Relaxed structures from a DFT study of the aqueous cleavage of the Sn-O bond of Sn(OH)3-OSn(OH)2CH3 (a cluster model of a tin-oxo resist) by F⁻; 3 further explicit waters

They can include metastable forms and fragments. Learned potentials proposed many of the starting structures.

The reactants' complex (1 C, 1 F, 14 H, 9 O and 2 Sn atoms, charge -1, singlet), relaxed in B3LYP-D4 in a continuum of water:
27
pbc="F F F"
C -2.2 -1.556 -1.91
Sn -1.161 -0.525 -0.372
O -0.2 -1.368 1.172
O -2.925 -0.557 1.065
O 0.725 -0.314 -1.421
Sn 2.546 0.566 -0.637
O 1.527 2.18 -0.06
O 3.382 0.382 -2.456
O 4.249 1.364 0.143
F -2.623 1.621 2.14
O -1.145 1.475 -0.126
O -0.485 0.455 3.295
O 2.474 -1.063 0.562
H -1.854 -1.161 -2.874
H -1.956 -2.623 -1.819
H -3.276 -1.389 -1.776
H 0.776 -1.355 1.018
H -2.911 0.348 1.576
H 0.555 1.997 -0.084
H 2.817 -0.108 -3.074
H 5.028 0.857 -0.134
H -1.66 1.71 0.683
H -1.263 0.954 2.952
H -0.333 -0.221 2.597
H 0.573 -0.075 -2.35
H 3.122 -0.985 1.281
H -3.78 -0.609 0.607

The products' complex (1 C, 1 F, 14 H, 9 O and 2 Sn atoms, charge -1, singlet), relaxed in B3LYP-D4 in a continuum of water:
27
pbc="F F F"
C -1.352 -3.287 -2.034
Sn -0.849 -1.366 -1.296
O 1.129 -1.02 -1.382
O -1.706 0.168 -2.25
O -1.348 -1.092 0.637
Sn 0.13 2.387 0.549
O 0.398 4.345 0.853
O 1.695 1.396 -0.251
O -0.737 2.569 -1.286
F 0.91 1.897 2.4
O -1.614 1.596 1.179
O 2.43 -2.217 0.77
O 0.674 -0.892 2.524
H -0.835 -4.034 -1.415
H -2.441 -3.411 -1.964
H -1.019 -3.353 -3.079
H 1.334 -0.114 -1.03
H -1.361 1.034 -1.909
H 0.825 4.509 1.71
H 2.332 1.161 0.444
H -0.099 2.881 -1.947
H 1.914 -1.762 1.472
H -1.626 1.55 2.148
H -1.568 -0.14 0.798
H 2.016 -1.873 -0.056
H -0.048 -1.009 1.86
H 0.816 0.076 2.555

An intermediate (1 C, 1 F, 14 H, 9 O and 2 Sn atoms, charge -1, singlet), relaxed in B3LYP-D4 in a continuum of water:
27
pbc="F F F"
C -2.188 0.05 2.79
Sn -1.155 0.868 1.117
O -1.882 0.69 -0.795
O -1.79 2.828 1.285
O -0.334 -1.175 0.613
Sn 1.035 -1.768 -0.896
O 2.338 -0.562 0.13
O 1.585 -3.496 0.032
O -0.383 -2.828 -1.895
F 2.388 -1.921 -2.41
O 0.773 1.464 1.051
O 1.386 2.378 -1.426
O 0.295 -0.007 -2.049
H -1.445 -0.25 3.542
H -2.758 -0.826 2.453
H -2.859 0.818 3.196
H -2.299 1.519 -1.078
H -1.311 3.413 0.678
H 3.027 -0.217 -0.459
H 2.285 -3.318 0.679
H -0.815 -2.28 -2.566
H 1.382 0.711 0.832
H 2.348 2.49 -1.457
H -0.61 0.264 -1.685
H -1.03 -1.842 0.718
H 1.177 2.18 -0.473
H 0.841 0.818 -1.926

A reactant or product on its own (1 C, 8 H, 6 O and 2 Sn atoms, singlet), relaxed in B3LYP-D4 in a continuum of water:
17
pbc="F F F"
C 1.131 -0.032 -2.903
Sn -0.026 0.594 -1.24
O 0.807 1.828 0.129
O -1.703 1.56 -1.751
O -0.68 -0.876 -0.05
Sn -0.523 -1.006 1.907
O 0.363 0.633 2.59
O 0.402 -2.67 2.458
O -2.261 -1.334 2.8
H 0.543 -0.776 -3.456
H 2.06 -0.47 -2.515
H 1.336 0.851 -3.522
H 1.737 2.027 -0.071
H -2.238 1.785 -0.972
H 0.61 1.175 1.798
H 1.297 -2.72 2.083
H -2.856 -0.569 2.715
